Relaxed point defects in HfO2 (P21/c)

Each is one defect in a periodic cell, named by the atoms that it adds and removes. Nearby atoms may have rearranged, and its site needn't be the most stable one. Unless it was free, the lattice is the bulk crystal's, which may come from another functional.

C in place of one O atom (CHf48O95, atomic moments summing to 1.2 μB), relaxed in r2SCAN:
144
Lattice="-4.2497 10.3618 -5.2184 -4.2497 -10.3618 -5.2184 -6.8444 0 10.4574" pbc="T T T"
Hf -7.588 0.182 -8.929
O -8.673 -1.327 -7.714
O -6.867 -4.324 -7.022
C -6.862 0.858 -6.826
Hf -10.245 -0.202 -6.738
Hf -8.021 -2.803 -6.304
Hf -8.158 2.475 -6.268
O -6.268 -1.768 -6.044
O -6.354 3.48 -6.014
O -4.487 -9.113 -5.335
O -4.483 -3.936 -5.331
O -4.475 1.238 -5.331
O -9.657 1.28 -5.313
O -4.495 6.436 -5.336
O -9.112 -1.241 -5.106
O -7.297 -3.449 -4.406
O -7.3 6.918 -4.407
O -7.357 1.799 -4.348
Hf -5.586 -7.548 -4.132
Hf -10.688 -2.362 -4.132
Hf -5.575 -2.37 -4.133
Hf -5.599 2.811 -4.138
Hf -5.578 7.989 -4.131
Hf -8.482 -4.955 -3.697
Hf -3.358 -4.961 -3.691
Hf -8.469 0.234 -3.695
Hf -3.353 0.222 -3.69
Hf -8.474 5.422 -3.672
Hf -3.359 5.392 -3.698
O -6.771 -6.042 -3.412
O -11.865 -0.859 -3.407
O -6.744 -0.847 -3.431
O -6.749 4.341 -3.411
O -4.926 -9.007 -2.726
O -10.048 -3.839 -2.722
O -4.93 -3.83 -2.723
O -10.045 1.341 -2.705
O -4.929 1.342 -2.725
O -4.919 6.524 -2.725
O -4.477 -6.469 -2.491
O -9.554 -1.326 -2.495
O -4.441 -1.323 -2.491
O -9.558 3.853 -2.466
O -4.447 3.85 -2.493
O -7.744 -4.295 -1.805
O -2.617 -4.302 -1.803
O -12.847 0.867 -1.778
O -7.738 0.86 -1.786
O -2.612 0.874 -1.806
O -7.728 6.063 -1.787
Hf -6.042 -5.36 -1.515
Hf -11.123 -0.214 -1.514
Hf -6.012 -0.209 -1.523
Hf -6.009 4.973 -1.521
Hf -8.908 -2.792 -1.081
Hf -3.789 -2.794 -1.084
Hf -8.902 2.376 -1.073
Hf -3.792 2.378 -1.087
Hf -8.901 7.566 -1.068
O -7.192 -6.89 -0.794
O -12.293 -1.734 -0.805
O -7.183 -1.718 -0.806
O -2.065 -1.715 -0.803
O -7.184 3.465 -0.801
O -2.07 3.458 -0.806
O -7.181 8.654 -0.799
O -10.466 -3.927 -0.112
O -5.359 -3.895 -0.114
O -10.469 1.258 -0.101
O -5.358 1.263 -0.115
O -10.466 6.437 -0.099
O -5.352 6.447 -0.116
O -9.988 -6.435 0.13
O -9.983 -1.252 0.109
O -4.872 -1.244 0.122
O -9.989 3.923 0.142
O -4.875 3.932 0.117
O -4.932 -6.379 0.163
O -8.176 -8.629 0.825
O -13.271 -3.471 0.816
O -8.16 -3.459 0.812
O -8.152 1.725 0.814
O -3.049 1.726 0.806
O -8.157 6.91 0.821
O -13.274 1.71 0.853
Hf -6.465 -7.547 1.118
Hf -11.545 -2.392 1.081
Hf -6.439 -2.369 1.09
Hf -11.554 2.799 1.114
Hf -6.438 2.811 1.091
Hf -9.335 -4.965 1.536
Hf -9.318 0.216 1.521
Hf -4.217 0.221 1.531
Hf -9.333 5.399 1.538
O -7.627 -6.049 1.834
O -12.7 -0.887 1.799
O -7.6 -0.86 1.806
O -2.491 -0.86 1.809
O -12.737 4.307 1.827
O -7.616 4.312 1.812
O -10.905 -3.866 2.507
O -5.795 -3.838 2.51
O -10.881 1.316 2.508
O -5.786 1.339 2.5
O -10.903 6.512 2.51
O -10.419 -6.523 2.746
O -10.35 -1.388 2.697
O -5.299 -1.329 2.736
O -10.425 3.839 2.745
O -5.306 3.851 2.732
O -10.418 9.025 2.744
O -8.588 -4.325 3.432
O -8.59 0.861 3.429
O -3.474 0.876 3.423
O -8.592 6.043 3.428
Hf -11.988 -5.402 3.712
Hf -6.87 -5.402 3.722
Hf -11.869 -0.29 3.708
Hf -6.87 -0.217 3.706
Hf -11.999 4.959 3.716
Hf -6.872 4.962 3.703
Hf -4.652 2.377 4.141
Hf -9.765 7.545 4.146
Hf -9.77 -7.989 4.16
Hf -9.745 -2.834 4.153
Hf -9.763 2.37 4.153
O -8.05 -6.91 4.443
O -8.036 -1.731 4.425
O -8.047 3.458 4.426
O -6.222 1.256 5.112
O -10.863 3.92 5.349
O -10.853 -6.445 5.361
O -10.811 -1.281 5.363
O -5.734 -1.253 5.352
O -10.845 9.102 5.353
O -9.011 -3.472 6.044
O -9.017 1.72 6.042
Hf -7.302 -2.374 6.323
Hf -7.303 2.807 6.319
Hf -5.087 0.218 6.76
O -8.478 -0.868 7.041
O -8.484 4.306 7.039
O -6.654 1.334 7.729
Hf -7.737 -0.214 8.929

C in place of one O atom (CHf48O95, charge +2), loosely relaxed in r2SCAN:
144
Lattice="-4.2497 10.3618 -5.2184 -4.2497 -10.3618 -5.2184 -6.8444 0 10.4574" pbc="T T T"
Hf -7.709 0.131 -8.886
O -8.679 -1.302 -7.688
C -6.398 1.591 -7.247
O -6.884 -4.3 -7.036
Hf -10.33 -0.253 -6.71
O -6.213 2.899 -6.492
Hf -8.037 -2.801 -6.283
Hf -8.274 2.376 -6.32
O -6.356 -1.622 -6.009
O -4.503 -3.926 -5.341
O -9.696 1.224 -5.301
O -4.438 1.216 -5.3
O -4.49 6.436 -5.348
O -9.143 -1.27 -5.088
O -7.318 1.663 -4.52
O -7.285 -3.459 -4.429
O -7.319 6.903 -4.41
Hf -5.583 2.688 -4.152
Hf -5.584 -7.531 -4.138
Hf -10.705 -2.374 -4.111
Hf -5.573 -2.36 -4.132
Hf -5.615 7.962 -4.143
Hf -8.485 -4.957 -3.707
Hf -3.344 -4.973 -3.703
Hf -8.484 0.197 -3.678
Hf -3.331 0.195 -3.684
Hf -8.481 5.382 -3.69
Hf -3.392 5.385 -3.714
O -6.747 4.263 -3.528
O -6.767 -6.046 -3.426
O -11.882 -0.862 -3.381
O -6.764 -0.884 -3.39
O -4.959 -9.063 -2.688
O -10.047 -3.844 -2.722
O -4.911 -3.839 -2.723
O -10.05 1.332 -2.7
O -4.922 1.327 -2.728
O -4.936 6.523 -2.737
O -4.487 -6.511 -2.513
O -9.568 -1.327 -2.473
O -4.441 -1.33 -2.486
O -9.579 3.838 -2.481
O -4.443 3.827 -2.517
O -7.742 -4.293 -1.812
O -7.715 0.886 -1.825
O -2.592 0.872 -1.794
O -7.721 6.023 -1.822
O -2.657 -4.45 -1.722
O -12.886 0.877 -1.707
Hf -6.002 4.947 -1.551
Hf -6.048 -5.37 -1.53
Hf -11.138 -0.198 -1.493
Hf -6.017 -0.233 -1.51
Hf -8.916 -2.792 -1.069
Hf -3.801 -2.823 -1.087
Hf -8.9 2.37 -1.082
Hf -3.781 2.377 -1.085
Hf -8.919 7.518 -1.084
O -7.189 -6.9 -0.788
O -2.065 -1.755 -0.836
O -12.319 -1.698 -0.756
O -7.198 -1.714 -0.778
O -7.176 3.457 -0.825
O -2.044 3.453 -0.807
O -7.21 8.609 -0.788
O -12.342 3.362 -0.688
O -10.49 -3.9 -0.1
O -5.37 -3.932 -0.111
O -10.492 1.273 -0.084
O -5.335 1.251 -0.119
O -10.485 6.422 -0.092
O -5.361 6.424 -0.124
O -9.992 -6.417 0.116
O -4.888 -6.431 0.122
O -4.867 -1.272 0.119
O -10 -1.244 0.134
O -9.974 3.927 0.124
O -4.862 3.918 0.104
O -8.187 -8.633 0.844
O -8.157 -3.47 0.819
O -13.297 -3.444 0.84
O -8.136 1.712 0.791
O -3.01 1.699 0.799
O -8.162 6.896 0.81
Hf -6.481 -7.555 1.121
Hf -11.576 -2.355 1.11
Hf -6.431 -2.391 1.102
Hf -6.43 2.806 1.08
Hf -11.468 2.829 1.178
Hf -9.345 -4.939 1.528
Hf -9.279 0.206 1.529
Hf -4.226 0.211 1.523
Hf -9.309 5.399 1.53
O -13.285 1.837 1.728
O -12.638 4.437 1.749
O -7.587 -0.889 1.829
O -2.502 -0.881 1.812
O -7.606 4.31 1.805
O -7.671 -6.087 1.872
O -12.78 -0.813 1.865
O -5.815 -3.881 2.518
O -10.914 -3.838 2.506
O -10.745 1.34 2.504
O -5.783 1.332 2.491
O -10.912 6.498 2.53
O -10.457 -6.496 2.704
O -5.283 -1.359 2.735
O -10.413 -1.334 2.734
O -10.379 3.843 2.73
O -5.3 3.849 2.724
O -10.42 9.021 2.756
O -8.539 0.857 3.447
O -3.501 0.861 3.428
O -8.587 6.063 3.424
O -8.622 -4.35 3.465
Hf -11.949 5.001 3.642
Hf -12.024 -5.36 3.697
Hf -6.905 -5.431 3.738
Hf -11.91 -0.211 3.713
Hf -6.846 -0.23 3.716
Hf -6.863 4.977 3.697
Hf -9.831 -7.901 4.037
Hf -9.729 2.345 4.146
Hf -4.665 2.38 4.142
Hf -9.763 -2.808 4.163
Hf -9.756 7.55 4.16
O -8.038 -1.74 4.432
O -8.06 3.48 4.42
O -6.219 1.258 5.115
O -11.151 -9.089 5.163
O -10.823 -6.438 5.34
O -11.011 3.913 5.301
O -10.829 -1.277 5.369
O -5.73 -1.262 5.356
O -10.891 9.11 5.365
O -9.022 1.727 6.045
O -9.054 -3.422 6.083
Hf -7.304 -2.377 6.315
Hf -7.323 2.818 6.288
Hf -5.095 0.209 6.769
O -8.452 -0.858 7.048
O -8.513 4.32 7.022
O -6.672 1.351 7.717
Hf -7.73 -0.225 8.928

C in place of one O atom (CHf48O95, charge -1, atomic moments summing to 0.6 μB), relaxed in r2SCAN:
144
Lattice="-4.2497 10.3618 -5.2184 -4.2497 -10.3618 -5.2184 -6.8444 0 10.4574" pbc="T T T"
Hf -7.546 0.241 -8.879
O -8.688 -1.339 -7.715
O -6.868 -4.33 -7.018
C -6.921 0.791 -6.869
Hf -10.233 -0.192 -6.75
Hf -8.021 -2.799 -6.307
Hf -8.097 2.404 -6.276
O -6.256 -1.805 -6.055
O -6.328 3.459 -6.014
O -4.486 -9.089 -5.34
O -4.478 -3.936 -5.331
O -9.646 1.271 -5.306
O -4.45 1.256 -5.309
O -4.491 6.431 -5.335
O -9.108 -1.245 -5.106
O -7.297 -3.446 -4.399
O -7.297 6.923 -4.41
O -7.397 1.877 -4.252
Hf -5.582 -7.552 -4.131
Hf -10.679 -2.357 -4.135
Hf -5.567 -2.371 -4.136
Hf -5.601 2.809 -4.129
Hf -5.565 8.003 -4.134
Hf -8.471 -4.956 -3.693
Hf -3.352 -4.966 -3.691
Hf -8.452 0.245 -3.704
Hf -3.346 0.222 -3.689
Hf -8.466 5.421 -3.684
Hf -3.353 5.396 -3.697
O -6.762 -6.042 -3.411
O -11.856 -0.857 -3.409
O -6.729 -0.834 -3.443
O -6.724 4.374 -3.421
O -5.037 -9.009 -2.741
O -10.039 -3.839 -2.723
O -4.921 -3.837 -2.726
O -10.041 1.342 -2.704
O -4.925 1.337 -2.72
O -4.914 6.523 -2.725
O -4.452 -6.489 -2.499
O -9.546 -1.328 -2.499
O -4.437 -1.328 -2.486
O -4.444 3.845 -2.494
O -9.551 3.855 -2.468
O -7.731 -4.305 -1.8
O -2.61 -4.308 -1.799
O -7.744 0.838 -1.768
O -12.836 0.869 -1.783
O -2.605 0.874 -1.8
O -7.726 6.061 -1.784
Hf -6.016 -5.382 -1.518
Hf -11.114 -0.214 -1.516
Hf -6.007 -0.209 -1.522
Hf -6.003 4.977 -1.524
Hf -8.899 -2.798 -1.086
Hf -3.782 -2.798 -1.083
Hf -8.896 2.371 -1.077
Hf -3.789 2.375 -1.087
Hf -8.891 7.569 -1.069
O -7.188 -6.894 -0.798
O -12.279 -1.738 -0.812
O -7.174 -1.727 -0.813
O -2.073 -1.707 -0.806
O -7.177 3.46 -0.811
O -2.072 3.462 -0.811
O -7.177 8.654 -0.798
O -10.455 -3.928 -0.113
O -5.357 -3.892 -0.119
O -10.466 1.259 -0.097
O -5.364 1.262 -0.116
O -10.461 6.441 -0.099
O -5.349 6.446 -0.116
O -9.981 -6.432 0.13
O -9.971 -1.25 0.105
O -4.873 -1.242 0.122
O -9.979 3.929 0.139
O -4.873 3.934 0.118
O -4.929 -6.371 0.155
O -8.167 -8.624 0.825
O -13.263 -3.468 0.821
O -8.155 -3.455 0.813
O -13.254 1.735 0.826
O -8.157 1.73 0.82
O -3.064 1.734 0.804
O -8.152 6.911 0.821
Hf -6.442 -7.543 1.108
Hf -11.533 -2.381 1.091
Hf -6.435 -2.368 1.088
Hf -11.541 2.812 1.111
Hf -6.437 2.811 1.087
Hf -9.328 -4.96 1.538
Hf -9.329 0.211 1.536
Hf -4.215 0.223 1.533
Hf -9.328 5.407 1.542
O -7.618 -6.045 1.828
O -12.674 -0.878 1.773
O -7.598 -0.855 1.803
O -2.506 -0.868 1.806
O -12.724 4.314 1.827
O -7.61 4.316 1.81
O -10.903 -3.865 2.508
O -5.787 -3.836 2.503
O -10.886 1.331 2.517
O -5.79 1.342 2.498
O -10.897 6.52 2.514
O -10.411 -6.518 2.744
O -10.342 -1.38 2.701
O -5.301 -1.33 2.736
O -10.414 3.847 2.749
O -5.304 3.851 2.733
O -10.408 9.033 2.742
O -8.582 -4.308 3.429
O -8.583 0.867 3.43
O -3.489 0.864 3.429
O -8.59 6.046 3.431
Hf -11.986 -5.401 3.713
Hf -6.865 -5.394 3.715
Hf -11.949 -0.241 3.724
Hf -6.867 -0.214 3.706
Hf -11.99 4.956 3.723
Hf -6.869 4.966 3.704
Hf -9.756 -2.811 4.149
Hf -4.645 2.376 4.142
Hf -9.762 -7.986 4.156
Hf -9.761 2.37 4.161
Hf -9.765 7.562 4.158
O -8.039 -6.895 4.435
O -8.035 -1.722 4.429
O -8.039 3.461 4.428
O -6.215 1.258 5.112
O -10.854 9.089 5.345
O -10.845 -6.437 5.352
O -10.819 -1.272 5.375
O -5.73 -1.25 5.352
O -10.846 3.926 5.354
O -9.009 -3.464 6.045
O -8.996 1.717 6.046
Hf -7.301 -2.368 6.324
Hf -7.294 2.81 6.321
Hf -5.077 0.222 6.758
O -8.47 -0.866 7.047
O -8.477 4.307 7.039
O -6.642 1.337 7.727
Hf -7.723 -0.212 8.945

C in place of one O atom (CHf48O95, charge +1, atomic moments summing to 0.7 μB), loosely relaxed in r2SCAN:
144
Lattice="-4.2497 10.3618 -5.2184 -4.2497 -10.3618 -5.2184 -6.8444 0 10.4574" pbc="T T T"
Hf -7.715 0.043 -8.941
O -9.15 1.298 -7.92
O -8.69 -1.334 -7.697
C -6.547 1.511 -7.623
O -6.854 -4.282 -7.026
Hf -10.28 -0.201 -6.707
Hf -8.046 -2.809 -6.281
Hf -8.037 2.467 -6.299
O -6.379 -1.603 -6.008
O -6.4 3.663 -5.873
O -4.491 1.257 -5.367
O -4.363 -9.133 -5.32
O -4.496 -3.92 -5.339
O -9.608 1.277 -5.319
O -4.499 6.428 -5.323
O -9.13 -1.246 -5.089
O -7.199 1.599 -4.577
O -7.278 -3.462 -4.429
O -7.311 6.867 -4.418
Hf -5.571 -7.547 -4.103
Hf -10.695 -2.356 -4.109
Hf -5.578 -2.347 -4.133
Hf -5.57 2.825 -4.138
Hf -5.631 7.944 -4.132
Hf -8.473 -4.953 -3.688
Hf -3.351 -4.943 -3.686
Hf -8.462 0.228 -3.703
Hf -3.363 0.218 -3.706
Hf -8.486 5.387 -3.659
Hf -3.36 5.394 -3.693
O -6.764 -6.058 -3.404
O -11.876 -0.85 -3.38
O -6.772 -0.891 -3.378
O -6.803 4.243 -3.33
O -10.04 -3.838 -2.715
O -4.937 -3.825 -2.725
O -10.034 1.335 -2.711
O -4.91 1.339 -2.728
O -4.932 6.513 -2.715
O -4.469 -6.477 -2.488
O -9.556 -1.318 -2.48
O -4.446 -1.318 -2.493
O -9.579 3.844 -2.456
O -4.436 3.854 -2.481
O -7.73 -4.289 -1.806
O -2.609 -4.258 -1.829
O -7.695 0.927 -1.846
O -2.595 0.886 -1.813
O -7.722 6.064 -1.789
O -12.871 0.885 -1.708
Hf -6.031 -5.378 -1.509
Hf -11.128 -0.203 -1.496
Hf -6.009 -0.206 -1.518
Hf -6.015 4.954 -1.502
Hf -8.902 -2.787 -1.077
Hf -3.814 -2.799 -1.091
Hf -8.896 2.375 -1.068
Hf -3.777 2.377 -1.081
Hf -8.906 7.55 -1.068
O -7.201 -6.883 -0.777
O -12.307 -1.719 -0.789
O -7.194 -1.693 -0.778
O -2.103 -1.708 -0.793
O -7.195 3.478 -0.757
O -2.045 3.456 -0.785
O -7.196 8.652 -0.777
O -12.342 3.404 -0.685
O -10.464 -3.918 -0.109
O -5.372 -3.912 -0.108
O -10.476 1.272 -0.091
O -5.337 1.266 -0.11
O -10.474 6.434 -0.095
O -5.357 6.446 -0.1
O -9.987 -6.428 0.137
O -4.897 -6.413 0.146
O -4.872 -1.25 0.127
O -9.991 -1.249 0.129
O -4.864 3.927 0.13
O -9.988 3.932 0.151
O -8.167 -8.641 0.836
O -13.268 -3.488 0.803
O -8.153 -3.463 0.816
O -8.137 1.703 0.803
O -3.008 1.699 0.804
O -8.158 6.914 0.826
Hf -6.452 -7.557 1.105
Hf -11.553 -2.396 1.084
Hf -6.431 -2.377 1.101
Hf -6.432 2.81 1.103
Hf -11.484 2.854 1.182
O -13.26 1.692 1.405
Hf -9.326 -4.95 1.531
Hf -9.295 0.21 1.531
Hf -4.214 0.217 1.533
Hf -9.316 5.415 1.546
O -12.773 -0.939 1.818
O -7.6 -0.884 1.83
O -2.496 -0.877 1.825
O -12.716 4.344 1.848
O -7.614 4.308 1.825
O -7.647 -6.08 1.867
O -5.807 -3.864 2.519
O -10.897 -3.85 2.507
O -10.802 1.334 2.501
O -5.777 1.333 2.504
O -10.889 6.531 2.512
O -10.429 -6.51 2.736
O -10.433 -1.329 2.736
O -5.288 -1.343 2.74
O -5.299 3.853 2.74
O -10.424 9.038 2.746
O -10.417 3.857 2.762
O -8.605 -4.331 3.447
O -8.557 0.866 3.435
O -3.474 0.882 3.429
O -8.581 6.049 3.426
Hf -11.967 -0.225 3.648
Hf -12.005 -5.379 3.719
Hf -6.899 -5.418 3.74
Hf -6.856 -0.219 3.715
Hf -12.003 4.995 3.733
Hf -6.863 4.968 3.706
Hf -9.825 -7.925 4.083
Hf -9.764 7.538 4.14
Hf -9.762 -2.803 4.156
Hf -9.747 2.36 4.153
Hf -4.657 2.38 4.153
O -8.042 -1.727 4.425
O -8.043 3.466 4.43
O -6.218 1.26 5.122
O -10.852 -1.261 5.35
O -10.897 9.028 5.326
O -10.83 -6.455 5.367
O -5.735 -1.251 5.359
O -10.845 3.911 5.364
O -9.024 -3.454 6.032
O -9.023 1.713 6.036
Hf -7.304 -2.371 6.318
Hf -7.32 2.813 6.303
Hf -5.092 0.217 6.772
O -8.487 -0.873 7.045
O -8.487 4.31 7.055
O -6.664 1.351 7.721
Hf -7.754 -0.233 8.916

C in place of one O atom (CHf48O95, charge +3, atomic moments summing to 0.7 μB), loosely relaxed in r2SCAN:
144
Lattice="-4.2497 10.3618 -5.2184 -4.2497 -10.3618 -5.2184 -6.8444 0 10.4574" pbc="T T T"
Hf -7.71 0.08 -8.91
O -9.142 1.289 -7.876
O -8.672 -1.316 -7.707
C -6.383 1.716 -7.325
O -6.883 -4.297 -7.043
Hf -10.326 -0.253 -6.723
O -6.205 2.911 -6.597
Hf -8.042 -2.807 -6.288
Hf -8.316 2.401 -6.254
O -6.36 -1.61 -6.018
O -4.479 6.439 -5.359
O -4.503 -3.925 -5.343
O -9.703 1.228 -5.291
O -4.47 1.216 -5.316
O -9.139 -1.263 -5.099
O -7.298 1.671 -4.556
O -7.282 -3.457 -4.437
O -7.321 6.898 -4.415
Hf -5.623 7.947 -4.156
Hf -5.574 -7.53 -4.135
Hf -10.702 -2.366 -4.115
Hf -5.574 -2.365 -4.13
Hf -5.561 2.697 -4.114
Hf -8.486 -4.956 -3.711
Hf -3.338 -4.973 -3.709
Hf -8.481 0.195 -3.675
Hf -3.331 0.199 -3.684
Hf -8.48 5.386 -3.683
Hf -3.39 5.393 -3.718
O -6.756 4.253 -3.527
O -6.762 -6.043 -3.43
O -11.88 -0.857 -3.382
O -6.761 -0.881 -3.395
O -10.045 -3.836 -2.724
O -4.909 -3.837 -2.724
O -10.044 1.335 -2.697
O -4.914 1.331 -2.723
O -4.94 6.518 -2.743
O -4.486 -6.518 -2.501
O -9.562 -1.317 -2.48
O -4.438 -1.33 -2.495
O -9.582 3.845 -2.487
O -4.44 3.83 -2.516
O -7.743 -4.287 -1.819
O -7.698 0.902 -1.842
O -2.588 0.871 -1.798
O -7.721 6.029 -1.828
O -2.655 -4.46 -1.727
O -12.885 0.882 -1.707
Hf -6.057 -5.36 -1.538
Hf -11.138 -0.188 -1.497
Hf -6.009 -0.233 -1.512
Hf -6.001 4.954 -1.548
Hf -8.915 -2.783 -1.074
Hf -3.803 -2.824 -1.091
Hf -8.889 2.375 -1.093
Hf -3.77 2.376 -1.076
Hf -8.917 7.531 -1.088
O -7.181 -6.902 -0.785
O -2.063 -1.763 -0.847
O -12.318 -1.688 -0.755
O -7.197 -1.705 -0.782
O -7.172 3.461 -0.827
O -2.034 3.454 -0.801
O -7.203 8.615 -0.796
O -12.331 3.366 -0.701
O -10.491 -3.891 -0.104
O -5.37 -3.94 -0.109
O -10.489 1.286 -0.082
O -5.326 1.25 -0.116
O -10.48 6.434 -0.095
O -5.358 6.426 -0.127
O -4.887 -6.45 0.122
O -9.994 -6.411 0.11
O -4.863 -1.277 0.113
O -9.998 -1.235 0.134
O -9.959 3.943 0.111
O -4.858 3.919 0.101
O -8.199 -8.629 0.846
O -8.159 -3.466 0.813
O -13.295 -3.434 0.838
O -8.139 1.716 0.787
O -2.992 1.695 0.803
O -8.156 6.907 0.803
Hf -6.508 -7.555 1.139
Hf -11.569 -2.36 1.1
Hf -6.436 -2.385 1.097
Hf -6.426 2.808 1.078
Hf -11.426 2.862 1.142
Hf -9.351 -4.934 1.523
Hf -9.285 0.217 1.528
Hf -4.221 0.211 1.518
Hf -9.29 5.413 1.523
O -13.292 1.876 1.743
O -12.615 4.458 1.715
O -7.598 -0.882 1.824
O -2.49 -0.879 1.804
O -7.598 4.315 1.801
O -7.675 -6.076 1.869
O -12.768 -0.789 1.866
O -5.814 -3.873 2.516
O -10.912 -3.834 2.502
O -10.795 1.344 2.514
O -5.779 1.334 2.489
O -10.902 6.507 2.524
O -10.459 -6.494 2.698
O -5.285 -1.35 2.727
O -10.424 -1.335 2.743
O -10.364 3.852 2.718
O -5.295 3.852 2.722
O -10.419 9.024 2.747
O -8.556 0.862 3.439
O -3.49 0.868 3.423
O -8.579 6.07 3.417
O -8.62 -4.347 3.462
Hf -11.933 5.03 3.617
Hf -12.022 -5.357 3.691
Hf -6.9 -5.412 3.729
Hf -11.887 -0.245 3.73
Hf -6.848 -0.223 3.709
Hf -6.858 4.979 3.694
Hf -9.828 -7.895 4.026
Hf -9.736 2.355 4.143
Hf -4.665 2.382 4.137
Hf -9.755 -2.817 4.164
Hf -9.745 7.555 4.151
O -8.04 -1.733 4.429
O -8.067 3.485 4.417
O -6.227 1.265 5.109
O -11.133 -9.09 5.172
O -10.815 -6.443 5.344
O -5.731 -1.255 5.349
O -11.039 3.909 5.287
O -10.835 -1.272 5.354
O -10.892 9.103 5.35
O -9.04 1.739 6.039
O -9.057 -3.411 6.085
Hf -7.302 -2.371 6.307
Hf -7.326 2.823 6.284
Hf -5.1 0.207 6.766
O -8.452 -0.848 7.039
O -8.52 4.321 7.019
O -6.675 1.353 7.716
Hf -7.734 -0.225 8.917

Bi in place of one Hf atom (BiHf23O48, charge +1), relaxed in r2SCAN:
72
Lattice="5.9795 -5.1809 -5.2321 5.9795 5.1809 -5.2321 3.3849 0 10.4436" pbc="T T T"
O 8.483 0.867 -7.041
Hf 10.17 -0.232 -6.747
Hf 7.29 -2.787 -6.348
Hf 7.313 2.363 -6.332
O 9.022 -1.734 -6.03
O 10.842 1.258 -5.366
O 11.338 -1.256 -5.125
O 6.216 -1.245 -5.121
O 6.197 3.926 -5.125
O 8.035 -3.408 -4.439
O 8.039 1.736 -4.424
Hf 9.785 2.768 -4.169
Hf 9.797 -2.363 -4.134
Hf 6.874 0.216 -3.705
Hf 11.993 0.216 -3.725
O 8.601 -0.862 -3.435
O 10.42 1.327 -2.751
O 5.292 -3.846 -2.732
O 5.296 1.332 -2.727
O 5.783 -1.336 -2.504
O 10.917 -1.333 -2.516
O 5.791 3.826 -2.501
O 7.635 -4.307 -1.78
O 2.489 0.873 -1.801
O 7.616 0.862 -1.815
O 12.724 0.866 -1.831
Hf 14.427 -0.214 -1.57
Hf 4.211 -0.207 -1.524
Hf 9.341 -0.212 -1.543
Hf 6.438 -2.767 -1.072
Hf 6.458 2.352 -1.074
O 3.038 -1.718 -0.804
O 8.165 -1.718 -0.818
O 8.168 3.456 -0.82
O 4.87 1.252 -0.109
O 9.986 1.258 -0.135
O 5.362 -1.262 0.11
O 10.478 -1.256 0.096
O 7.176 -3.447 0.796
O 7.184 1.719 0.805
O 12.3 1.721 0.788
Hf 8.898 -2.363 1.075
Hf 8.905 2.798 1.077
Bi 0.908 0.194 1.546
Hf 6.005 0.213 1.527
Hf 11.124 0.214 1.5
O 2.697 -0.851 1.813
O 7.721 -0.868 1.799
O 12.843 -0.877 1.8
O 7.73 4.316 1.781
O 9.541 -3.838 2.48
O 4.436 1.34 2.505
O 9.559 1.329 2.479
O 4.92 -1.338 2.731
O 10.04 -1.325 2.706
O 10.032 3.843 2.721
O 6.745 0.867 3.416
Hf 3.405 -0.224 3.746
Hf 8.466 -0.205 3.683
Hf 5.579 -2.816 4.129
Hf 5.573 2.377 4.128
O 7.295 -1.722 4.406
O 7.306 3.446 4.405
O 9.108 -3.915 5.069
O 4.002 1.256 5.113
O 9.12 1.269 5.094
O 4.502 -1.257 5.345
O 6.301 1.719 6.026
Hf 8.016 -2.34 6.29
Hf 8.001 2.775 6.304
Hf 5.13 0.215 6.759
O 6.853 -0.86 7.028
